Relaxed surfaces of PbLi4 (I4/m)

Miller indices refer to the conventional cell with roughly a = 6.4 Å, c = 4.6 Å. A slab's termination, or an adsorbate's site, needn't be the most stable one. Unless it was free, the lattice is the bulk crystal's, which may come from another functional.

A (101) slab (16 Li and 4 Pb atoms), relaxed in r2SCAN+rVV10 with the first 8 atoms held:
20
Lattice="5.0563 0 0 1.0468 4.9468 0 0 0 28.5296" pbc="T T F"
Li 1.568 4.481 11.589
Pb 4.01 3.25 12.4
Li 1.395 2.019 13.211
Li 3.661 0.651 13.861
Li 2.264 4.152 14.669
Li 4.53 2.784 15.319
Pb 1.916 1.553 16.13
Li 4.358 0.322 16.94
Li 5.492 2.703 7.354
Li 2.697 0.737 7.682
Pb 0.14 0.122 8.652
Li 3.49 3.552 9.465
Li 0.763 2.397 10.178
Li 3.3 0.847 10.857
Li 2.625 3.956 17.673
Li 5.162 2.406 18.352
Li 2.436 1.251 19.065
Pb 5.786 4.681 19.878
Li 3.228 4.066 20.847
Li 5.489 2.1 21.176

A (110) slab (12 Li and 3 Pb atoms), relaxed in r2SCAN+rVV10:
15
Lattice="4.6013 0 0 2.3007 4.5026 0 0 0 26.9462" pbc="T T F"
Li 4.601 0.8 7.477
Li 2.301 2.576 8.329
Pb 4.601 4.285 8.94
Li 4.601 1.61 9.978
Li 2.301 3.563 10.79
Li 2.301 0.643 11.708
Li 4.601 2.722 12.778
Pb 0 0 13.473
Li 2.301 1.781 14.169
Li 4.601 3.859 15.238
Li 4.601 0.94 16.156
Li 2.301 2.893 16.968
Pb 2.301 0.217 18.006
Li 4.601 1.927 18.617
Li 2.301 3.703 19.469

A (132) slab (28 Li and 7 Pb atoms), relaxed in r2SCAN+rVV10:
35
Lattice="5.0563 0 0 -0.8691 12.1757 0 0 0 24.7" pbc="T T F"
Li 3.182 3.702 6.93
Li 0.335 1.697 7.494
Pb 0.712 4.49 7.899
Li 3.444 6.022 8.257
Li 1.082 7.329 8.344
Li 1.359 11.194 8.6
Li 3.621 9.348 8.949
Pb 3.928 12.028 9.518
Li 2.514 1.687 9.582
Li 0.129 2.839 10.115
Li 2.62 4.527 10.228
Li 0.35 5.981 10.436
Pb 2.938 7.413 10.811
Li 0.686 9.14 10.98
Li 0.976 12.103 11.623
Li 3.361 10.248 11.72
Li 4.536 1.249 12.063
Pb 2.094 2.758 12.35
Li 4.708 4.266 12.637
Li -0.043 7.443 12.98
Li 2.342 5.588 13.077
Li 2.633 8.551 13.72
Pb 0.38 10.278 13.889
Li 2.968 11.711 14.264
Li 1.568 0.988 14.472
Li 4.058 2.676 14.585
Li 1.674 3.829 15.118
Pb 4.446 5.663 15.182
Li -0.302 8.343 15.751
Li 1.959 6.497 16.1
Li 2.236 10.362 16.356
Li -0.126 11.669 16.443
Pb 3.475 1.026 16.801
Li 3.852 3.818 17.206
Li 1.005 1.813 17.77

A (132) slab (44 Li and 11 Pb atoms), relaxed in r2SCAN+rVV10:
55
Lattice="5.0563 0 0 -0.8691 12.1757 0 0 0 30.7609" pbc="T T F"
Li 3.032 3.704 6.918
Li 0.186 1.738 7.484
Pb 0.573 4.468 7.997
Li 3.297 6.123 8.125
Li 1.177 11.272 8.52
Li 0.831 7.24 8.735
Li 3.484 9.415 8.889
Pb 3.74 12.086 9.443
Li 2.44 1.81 9.456
Li 2.745 4.532 10.111
Li 0.044 2.743 10.234
Li 0.36 5.686 10.712
Pb 3.048 7.425 10.739
Li 0.654 9.028 11.067
Li 0.973 12.084 11.437
Li 3.354 10.303 11.57
Li 4.506 1.073 12.173
Pb 2.158 2.768 12.31
Li 4.716 3.981 12.925
Li 2.532 5.616 12.881
Li -0.107 7.331 13.166
Li 2.587 8.705 13.51
Pb 0.217 10.293 13.745
Li 1.487 0.981 14.355
Li 2.772 11.523 14.386
Li 3.799 2.52 14.92
Li 1.606 4.137 14.95
Pb 4.187 5.515 15.38
Li 1.712 6.894 15.811
Li -0.481 8.511 15.841
Li 1.831 10.05 16.406
Li -0.323 11.684 16.375
Pb 3.101 0.738 17.016
Li 0.732 2.326 17.251
Li 3.425 3.7 17.595
Li 3.659 7.05 17.836
Li 0.786 5.415 17.88
Pb 1.16 8.263 18.451
Li 3.869 9.958 18.588
Li -0.036 0.728 19.191
Li 1.476 11.122 19.323
Li 2.664 2.003 19.694
Pb 0.27 3.606 20.022
Li 2.958 5.345 20.049
Li 3.274 8.288 20.527
Li 0.573 6.499 20.65
Li 0.878 9.221 21.305
Pb 3.765 11.121 21.318
Li 4.891 1.616 21.871
Li 2.487 3.791 22.026
Li 1.272 11.934 22.241
Li 0.021 4.908 22.636
Pb 2.745 6.563 22.764
Li 3.132 9.293 23.276
Li 0.286 7.327 23.843

A (231) slab (28 Li and 7 Pb atoms), relaxed in r2SCAN+rVV10:
35
Lattice="5.0563 0 0 0.1777 11.1894 0 0 0 25.6001" pbc="T T F"
Li 0.844 1.57 7.491
Li 3.371 3.013 7.521
Li 1.002 9.997 7.459
Pb 3.362 0.089 7.93
Li 3.487 8.58 8.584
Li 1.111 6.537 8.908
Pb 0.972 3.715 9.427
Li 3.559 5.171 9.411
Li 3.465 2.159 9.944
Li 0.803 0.695 9.985
Li 3.487 10.417 10.626
Li 0.719 8.934 10.793
Pb 3.136 7.42 11.103
Li 0.511 5.959 11.414
Li 2.766 4.523 11.841
Li 0.335 2.873 12.181
Li 2.616 1.463 12.629
Pb 0 0 12.8
Li 2.618 9.726 12.972
Li 4.899 8.317 13.419
Li 2.468 6.667 13.759
Li 4.723 5.23 14.186
Pb 2.098 3.769 14.498
Li 4.515 2.256 14.807
Li 1.748 0.773 14.974
Li 4.431 10.495 15.615
Li 1.769 9.031 15.656
Li 1.675 6.018 16.189
Pb 4.262 7.475 16.173
Li 4.123 4.652 16.692
Li 1.747 2.61 17.016
Pb 1.872 11.1 17.67
Li 4.233 1.193 18.141
Li 1.863 8.177 18.079
Li 4.39 9.619 18.109

A (341) slab (36 Li and 9 Pb atoms), relaxed in r2SCAN+rVV10 with the first 17 atoms held:
45
Lattice="5.0563 0 0 2.2713 15.0312 0 0 0 26.1572" pbc="T T F"
Li 5.582 5.787 10.999
Li 2.792 12.547 11.476
Li 2.792 4.39 11.583
Pb 5.234 11.122 11.851
Li 5.405 2.823 12.12
Li 2.62 9.697 12.226
Li 2.615 1.425 12.704
Li 4.886 8.299 12.81
Pb 0 0 13.079
Li 2.442 6.732 13.347
Li 4.713 13.606 13.453
Li 4.708 5.335 13.931
Li 1.923 12.209 14.038
Pb 2.094 3.909 14.306
Li 4.535 10.641 14.574
Li 4.535 2.484 14.681
Li 1.745 9.244 15.159
Li 3.394 2.437 7.472
Li 0.863 0.991 7.618
Li 3.115 13.272 7.944
Pb 5.646 14.609 8.228
Li 1.16 6.266 8.523
Li 3.559 4.83 9.103
Pb 0.962 3.389 9.25
Li 5.622 11.998 9.211
Li 3.257 10.014 9.703
Li 3.443 1.877 9.964
Li 0.773 0.379 10.196
Li 5.694 8.668 10.312
Pb 3.134 7.251 10.541
Li 5.562 14.04 11.012
Li 1.766 0.991 15.145
Pb 4.194 7.781 15.617
Li 1.634 6.363 15.845
Li 6.554 14.652 15.961
Li 3.884 13.154 16.193
Li 4.071 5.017 16.454
Li 1.706 3.033 16.946
Pb 6.366 11.642 16.908
Li 3.768 10.201 17.054
Li 6.167 8.765 17.634
Pb 1.682 0.422 17.93
Li 4.213 1.759 18.213
Li 6.465 14.04 18.539
Li 3.933 12.594 18.686

A (310) slab (24 Li and 6 Pb atoms), relaxed in r2SCAN+rVV10 with the first 10 atoms held:
30
Lattice="4.6013 0 0 2.3007 10.0681 0 0 0 24.6644" pbc="T T F"
Li 2.301 0.086 11.237
Li 2.301 7.966 11.24
Pb 4.601 6.041 11.325
Li 4.601 1.928 11.414
Li 2.301 4.115 11.411
Pb 2.301 2.014 13.339
Li 4.601 3.939 13.253
Li 2.301 6.127 13.251
Li 4.601 0.088 13.425
Li 4.601 7.969 13.427
Li 4.601 4.965 6.058
Li 4.601 2.297 7.294
Pb 2.301 4.176 7.341
Li 2.301 7.304 7.253
Li 2.301 0.084 7.361
Li 4.601 4.54 8.983
Pb 2.301 9.923 9.043
Li 2.301 2.043 9.224
Li 4.601 8.078 9.36
Li 2.301 5.933 9.601
Li 4.601 2.121 15.064
Li 4.601 10.044 15.304
Li 4.601 6.011 15.44
Pb 2.301 8.199 15.622
Li 2.301 3.515 15.681
Pb 4.601 3.878 17.324
Li 4.601 7.97 17.303
Li 4.601 0.751 17.411
Li 2.301 5.758 17.37
Li 2.301 3.09 18.607

A (141) slab (28 Li and 7 Pb atoms), relaxed in r2SCAN+rVV10 with the first 13 atoms held:
35
Lattice="7.8561 0 0 -1.4619 8.1101 0 0 0 24.6042" pbc="T T F"
Li 2.355 4.447 10.521
Pb 5.161 3.43 10.838
Li 0.111 2.413 11.154
Li 3.14 1.543 11.538
Li 5.949 0.637 11.602
Li -0.34 7.877 11.986
Pb 2.466 6.86 12.302
Li 5.272 5.844 12.619
Li 0.445 4.973 13.002
Li 3.254 4.067 13.066
Li 6.283 3.197 13.45
Pb 1.233 2.18 13.766
Li 4.039 1.164 14.083
Li -0.376 6.606 7.282
Li 3.263 6.699 7.258
Pb 1.471 4.646 7.891
Li 4.104 3.876 8.273
Li 1.94 1.854 8.424
Li 7.207 2.844 8.457
Li 5.136 1.057 9.218
Pb 7.796 0.011 9.347
Li 1.302 7.053 9.663
Li -0.79 5.298 9.87
Li 4.297 6.238 10.053
Li 0.636 7.482 14.551
Li 7.185 0.312 14.734
Li 3.631 6.667 14.941
Pb 6.455 5.6 15.257
Li 1.258 4.553 15.386
Li 7.043 2.766 16.148
Li 4.454 3.757 16.18
Li 2.29 1.734 16.331
Pb 4.924 0.964 16.713
Li 1.669 7.021 17.346
Li 5.309 7.114 17.322

A (121) slab (24 Li and 6 Pb atoms), relaxed in r2SCAN+rVV10 with the first 10 atoms held:
30
Lattice="5.0563 0 0 -1.9159 7.6189 0 0 0 26.7364" pbc="T T F"
Li 4.535 1.835 12.053
Li 1.745 0.324 12.156
Pb 2.094 3.305 12.157
Li 2.442 6.286 12.159
Li -0.348 4.775 12.262
Li 1.573 5.141 14.474
Li 1.395 1.973 14.58
Li 3.839 3.63 14.577
Pb -0.869 6.611 14.579
Li 3.661 0.462 14.683
Li 3.227 3.22 6.711
Pb 0.766 4.333 7.403
Li 3.442 5.848 7.375
Li 0.499 1.596 7.471
Li 1.034 7.167 7.488
Li 2.778 4.611 9.641
Pb 4.982 0.008 9.676
Li 2.562 1.578 9.73
Li 0.436 6.076 9.769
Li 0.236 3.021 9.859
Li 0.989 6.895 16.878
Li 0.578 0.719 17.006
Li 0.789 3.84 16.967
Pb 3.215 2.29 17.06
Li 3.503 5.305 17.095
Li 0.191 2.749 19.248
Li 2.642 0.701 19.266
Pb 0.459 5.583 19.333
Li 2.839 4.068 19.362
Li 3.054 6.696 20.025

A (431) slab (36 Li and 9 Pb atoms), relaxed in r2SCAN+rVV10 with the first 15 atoms held:
45
Lattice="5.0563 0 0 -2.2713 15.0312 0 0 0 26.5849" pbc="T T F"
Li 3.661 5.071 12.011
Li -0.699 8.168 11.96
Li 3.311 2.141 12.12
Pb -0.178 11.122 12.065
Li 0.343 14.076 12.17
Li 1.568 8.98 13.238
Li 2.264 12.077 13.187
Pb 0 0 13.292
Li 1.217 6.051 13.347
Li 0.521 2.954 13.398
Li 2.442 0.955 14.415
Pb 2.963 3.909 14.52
Li -0.526 12.89 14.465
Li 3.484 6.863 14.625
Li -0.876 9.96 14.574
Li 4.339 1.469 7.396
Li 1.569 13.558 7.353
Pb -1.024 14.507 8.324
Li 1.68 2.317 8.611
Li 2.127 5.296 8.584
Li 3.596 0.326 9.635
Pb 4.128 3.362 9.582
Li 0.164 12.338 9.588
Li 0.006 9.154 9.701
Li -0.509 6.204 9.792
Pb 1.959 7.263 10.75
Li 0.776 1.157 10.828
Li 1.429 4.247 10.863
Li 2.411 10.187 10.925
Li 3.037 13.288 10.866
Li -0.252 1.743 15.719
Li 0.374 4.844 15.66
Li 1.356 10.785 15.722
Pb 0.826 7.768 15.835
Li 2.009 13.874 15.757
Li 3.294 8.827 16.793
Li 2.779 5.877 16.884
Li 2.621 2.693 16.997
Pb -1.343 11.67 17.003
Li -0.811 14.705 16.95
Li 0.658 9.735 18.001
Li 1.105 12.714 17.974
Pb 3.809 0.524 18.26
Li 1.216 1.473 19.232
Li -1.554 13.562 19.189

A (100) slab (20 Li and 5 Pb atoms), relaxed in r2SCAN+rVV10:
25
Lattice="4.6013 0 0 0 6.3676 0 0 0 29.9238" pbc="T T F"
Li 2.301 0.33 7.175
Li 0 3.596 7.458
Pb 0 6.304 8.573
Li 2.301 4.628 9.356
Li 2.301 0.917 10.09
Li 0 2.484 10.115
Li 0 5.027 11.131
Pb 2.301 3.179 11.835
Li 0 1.413 12.543
Li 2.301 5.773 13.083
Li 0 3.893 13.597
Li 2.301 1.792 14.373
Pb 0 0 14.962
Li 2.301 4.576 15.551
Li 0 2.475 16.327
Li 2.301 0.595 16.841
Li 0 4.954 17.38
Pb 2.301 3.189 18.089
Li 0 1.341 18.793
Li 0 3.884 19.809
Li 2.301 5.451 19.834
Li 2.301 1.739 20.568
Pb 0 0.064 21.35
Li 0 2.772 22.466
Li 2.301 6.038 22.749
